Relaxed surfaces of VMoB2 (Amm2)

Miller indices refer to the conventional cell with roughly a = 3.0 Å, b = 3.1 Å, c = 8.3 Å. A slab's termination, or an adsorbate's site, needn't be the most stable one. Unless it was free, the lattice is the bulk crystal's, which may come from another functional.

A (001) slab (6 B, 3 Mo and 3 V atoms), relaxed in r2SCAN with the first 6 atoms held:
12
Lattice="3.0231 0 0 0 3.0987 0 0 0 25.2272" pbc="T T F"
V 0 0 6.131
B 1.512 1.549 6.659
B 0 1.549 7.674
Mo 1.512 0 8.459
V 0 1.549 10.161
B 1.512 0 10.813
B 0 0 11.825
Mo 1.512 1.549 12.57
V 0 0 14.271
B 1.512 1.549 14.963
B 0 1.549 15.95
Mo 1.512 0 16.586

A (001) slab with S added as an adsorbate (24 B, 12 Mo, 1 S and 12 V atoms), relaxed in r2SCAN with the first 24 atoms held:
49
Lattice="0 6.1974 0 -6.0461 -3.0987 0 0 0 25.2272" pbc="T T F"
Mo -4.535 0 6.144
Mo -1.512 0 6.144
Mo -4.535 3.099 6.144
Mo -1.512 3.099 6.144
B -3.023 -1.549 6.78
B -3.023 1.549 6.78
B 0 1.549 6.78
B 0 4.648 6.78
B -4.535 -1.549 7.767
B -4.535 1.549 7.767
B -1.512 1.549 7.767
B -1.512 4.648 7.767
V -3.023 0 8.459
V 0 0 8.459
V -3.023 3.099 8.459
V 0 3.099 8.459
Mo -4.535 -1.549 10.161
Mo -4.535 1.549 10.161
Mo -1.512 1.549 10.161
Mo -1.512 4.648 10.161
B -3.023 0 10.907
B 0 0 10.907
B -3.023 3.099 10.907
B 0 3.099 10.907
B -4.535 0 11.92
B -1.512 -0.002 11.914
B -4.535 3.099 11.92
B -1.512 3.101 11.914
V -6.043 -1.549 12.578
V -3.027 -1.549 12.573
V -6.043 1.549 12.573
V -3.026 1.549 12.578
Mo -4.535 0 14.289
Mo -1.512 0.025 14.265
Mo -4.535 3.099 14.289
Mo -1.512 3.074 14.265
B -3.047 -1.549 15.025
B -6.022 1.549 15.025
B -6.042 -1.549 15.097
B -3.027 1.549 15.097
B -1.512 4.648 15.863
B -4.543 -1.549 16.117
B -4.526 1.549 16.117
B -1.512 1.549 16.061
V -3.012 -0.055 16.635
V -3.012 3.153 16.635
V -0.011 3.153 16.635
V -0.011 6.143 16.635
S -1.512 4.648 17.887

A (001) slab with S added as an adsorbate (24 B, 12 Mo, 1 S and 12 V atoms), relaxed in r2SCAN with the first 24 atoms held:
49
Lattice="0 6.1974 0 -6.0461 -3.0987 0 0 0 25.2272" pbc="T T F"
V -3.023 0 6.131
V 0 0 6.131
V -3.023 3.099 6.131
V 0 3.099 6.131
B -4.535 -1.549 6.659
B -4.535 1.549 6.659
B -1.512 1.549 6.659
B -1.512 4.648 6.659
B -3.023 -1.549 7.674
B -3.023 1.549 7.674
B 0 1.549 7.674
B 0 4.648 7.674
Mo -4.535 0 8.459
Mo -1.512 0 8.459
Mo -4.535 3.099 8.459
Mo -1.512 3.099 8.459
V -3.023 -1.549 10.161
V -3.023 1.549 10.161
V 0 1.549 10.161
V 0 4.648 10.161
B -4.535 0 10.813
B -1.512 0 10.813
B -4.535 3.099 10.813
B -1.512 3.099 10.813
B -3.023 -0.002 11.825
B 0 0 11.824
B -3.023 3.101 11.825
B 0 3.099 11.824
Mo -4.54 -1.549 12.571
Mo -4.538 1.549 12.577
Mo -1.508 1.549 12.577
Mo -1.506 4.648 12.571
V -3.023 0.03 14.255
V 0 0 14.281
V -3.023 3.069 14.255
V 0 3.099 14.281
B -4.569 -1.549 14.934
B -1.477 4.648 14.934
B -4.536 1.549 14.986
B -1.51 1.549 14.986
B -3.023 -1.549 15.735
B -3.023 1.549 15.947
B -6.02 1.549 15.983
B -0.026 1.55 15.983
Mo -4.479 -0.065 16.638
Mo -1.566 -0.065 16.638
Mo -4.479 3.164 16.638
Mo -1.566 3.164 16.638
S -3.023 -1.549 18.162
